Relaxed structures: Pm-3m KTaO3(110) on I-42d CuGaSe2(110)

2 cells of KTaO3(110) on 1 of CuGaSe2(110), with [1-1-1] along [1-11]; the film is strained by −0.7% and −2.0% in the plane and +1.1% along its normal. The learned potential PET-MAD placed the film on the substrate, for up to three pairs of terminations. DFT then relaxed up to 6 Å on each side of the interface, with the rest of the substrate held and the rest of the film rigid, and the same atoms of each slab alone.

The interface (12 Cu, 12 Ga, 14 K, 42 O, 24 Se and 14 Ta atoms), relaxed in r2SCAN+rVV10:
118
Lattice="6.7912 0 0 -2.1829 6.4309 0 0 0 57.6" pbc="T T F"
Se 3.39 2.473 6.991
Se -1.146 5.7 7.332
Ga 3.076 0.388 7.911
Cu 5.298 3.41 7.936
Cu 2.5 3.028 9.132
Ga 6.724 0.004 9.33
Se 0.098 2.423 9.345
Se 2.306 5.522 9.341
Se 3.437 2.401 11.276
Ga -1.067 3.226 11.3
Se -1.071 5.647 11.32
Cu 1.205 6.423 11.286
Cu 0 0 13.279
Se 0.021 2.399 13.294
Ga 2.304 3.215 13.279
Se 2.343 5.639 13.264
Se -1.07 5.615 15.242
Ga 3.396 0 15.257
Se 3.435 2.424 15.272
Cu -1.091 3.215 15.257
Ga 0 0 17.235
Se 0.039 2.424 17.22
Cu 2.304 3.215 17.235
Se 2.326 5.615 17.25
Cu 3.396 0 19.213
Se 3.417 2.399 19.198
Ga -1.091 3.215 19.213
Se -1.052 5.639 19.228
Cu 0 0 21.191
Se 0.021 2.399 21.206
Ga 2.304 3.215 21.191
Se 2.343 5.639 21.175
Ga 3.396 0 23.169
Se 3.435 2.424 23.184
Cu -1.091 3.215 23.169
Se -1.07 5.615 23.153
Se 0.045 2.421 25.111
Cu 2.311 3.214 25.16
Se 2.321 5.611 25.154
Ga -2.181 6.426 25.165
Se 3.433 2.372 27.104
Ga -1.088 3.215 27.104
Cu 1.215 6.392 27.134
Se -1.063 5.643 27.163
Ga 2.282 3.35 28.984
Cu 6.692 0.002 29.113
Se 0.031 2.421 29.062
Se 2.249 5.697 29.136
O 2.847 2.742 30.696
O -1.444 5.804 30.852
K 5.34 3.303 31.731
K 3.08 0.167 31.797
Ta 6.605 0.011 32.282
O 0.753 1.784 32.252
Ta 2.056 3.276 32.326
O 3.081 4.976 32.305
O 5.22 1.023 33.423
O 0.72 4.239 33.398
O 3.069 2.53 33.65
O -1.414 5.789 33.718
O 3.144 0.067 35.031
Ta 4.344 1.641 35.014
O 5.441 3.293 35.025
Ta -0.167 4.875 35.032
K 0.907 1.672 35.065
K 3.214 4.883 35.068
O 5.453 0.85 36.386
O 3.182 2.475 36.431
O 0.959 4.066 36.387
O -1.293 5.683 36.45
K 3.174 0.046 37.864
Ta 6.569 0.048 37.864
O 0.931 1.655 37.863
Ta 2.082 3.263 37.864
K 5.478 3.262 37.864
O 3.235 4.871 37.863
O 5.448 0.85 39.29
O 3.205 2.457 39.285
O 0.961 4.065 39.29
O -1.282 5.673 39.285
O 3.174 0.048 40.71
K 0.931 1.654 40.711
Ta 4.326 1.656 40.711
O 5.479 3.263 40.71
Ta -0.161 4.871 40.711
K 3.235 4.87 40.711
O 5.448 0.85 42.133
O 3.205 2.457 42.137
O 0.961 4.065 42.133
O -1.282 5.673 42.137
K 3.174 0.046 43.557
Ta 6.569 0.048 43.558
O 0.931 1.655 43.557
Ta 2.082 3.263 43.558
K 5.478 3.262 43.557
O 3.235 4.871 43.557
O 5.448 0.85 44.984
O 3.205 2.457 44.979
O 0.961 4.065 44.984
O -1.282 5.673 44.979
O 3.167 0.052 46.361
Ta 4.362 1.634 46.41
K 0.926 1.659 46.35
O 5.471 3.267 46.361
Ta -0.126 4.849 46.41
K 3.23 4.875 46.35
O 3.078 2.547 47.692
O -1.409 5.763 47.692
O 5.218 1.014 48.003
O 0.731 4.229 48.003
Ta 6.631 0.003 49.119
Ta 2.144 3.218 49.119
O 0.732 1.797 49.218
O 3.036 5.012 49.218
K 3.118 0.086 49.919
K 5.423 3.302 49.919
O 3.007 2.599 50.571
O -1.48 5.815 50.571

The strained slab of Pm-3m KTaO3(110) alone (14 K, 42 O and 14 Ta atoms), relaxed in r2SCAN+rVV10:
70
Lattice="6.7912 0 0 -2.1829 6.4309 0 0 0 33.6" pbc="T T F"
O 2.967 2.631 6.951
O -1.527 5.838 6.95
K 3.075 0.114 7.53
K 5.377 3.332 7.626
O 0.693 1.821 8.3
O 2.988 5.043 8.302
Ta 6.593 0.026 8.405
Ta 2.107 3.243 8.405
O 5.165 1.053 9.484
O 0.675 4.263 9.484
O 3.036 2.582 9.842
O -1.457 5.789 9.841
O 3.13 0.075 11.144
Ta 4.332 1.65 11.097
O 5.434 3.29 11.146
Ta -0.154 4.866 11.097
K 0.901 1.673 11.165
K 3.205 4.89 11.168
O 5.446 0.849 12.479
O 0.959 4.064 12.479
O 3.184 2.47 12.554
O -1.303 5.686 12.554
K 3.168 0.047 13.95
Ta 6.563 0.049 13.95
O 0.925 1.656 13.95
Ta 2.076 3.264 13.95
K 5.472 3.263 13.95
O 3.229 4.872 13.95
O 5.442 0.85 15.376
O 3.198 2.458 15.372
O 0.955 4.066 15.376
O -1.289 5.673 15.372
O 3.168 0.048 16.797
K 0.924 1.655 16.797
Ta 4.32 1.656 16.797
O 5.472 3.264 16.797
Ta -0.167 4.872 16.797
K 3.229 4.87 16.797
O 5.442 0.85 18.219
O 3.198 2.458 18.223
O 0.955 4.066 18.219
O -1.289 5.674 18.223
K 3.168 0.047 19.644
Ta 6.563 0.049 19.644
O 0.925 1.656 19.644
Ta 2.076 3.264 19.644
K 5.472 3.263 19.644
O 3.229 4.872 19.644
O 5.442 0.85 21.07
O 3.198 2.458 21.066
O 0.955 4.066 21.07
O -1.289 5.673 21.066
O 3.161 0.053 22.447
K 0.92 1.66 22.437
O 5.465 3.268 22.447
K 3.224 4.876 22.437
Ta 4.355 1.634 22.497
Ta -0.132 4.85 22.497
O 3.072 2.548 23.779
O -1.415 5.764 23.779
O 5.212 1.015 24.09
O 0.724 4.23 24.09
Ta 6.625 0.004 25.206
Ta 2.138 3.219 25.206
O 0.726 1.798 25.305
O 3.03 5.013 25.305
K 3.112 0.087 26.006
K 5.416 3.302 26.006
O 3.001 2.6 26.658
O -1.486 5.816 26.658
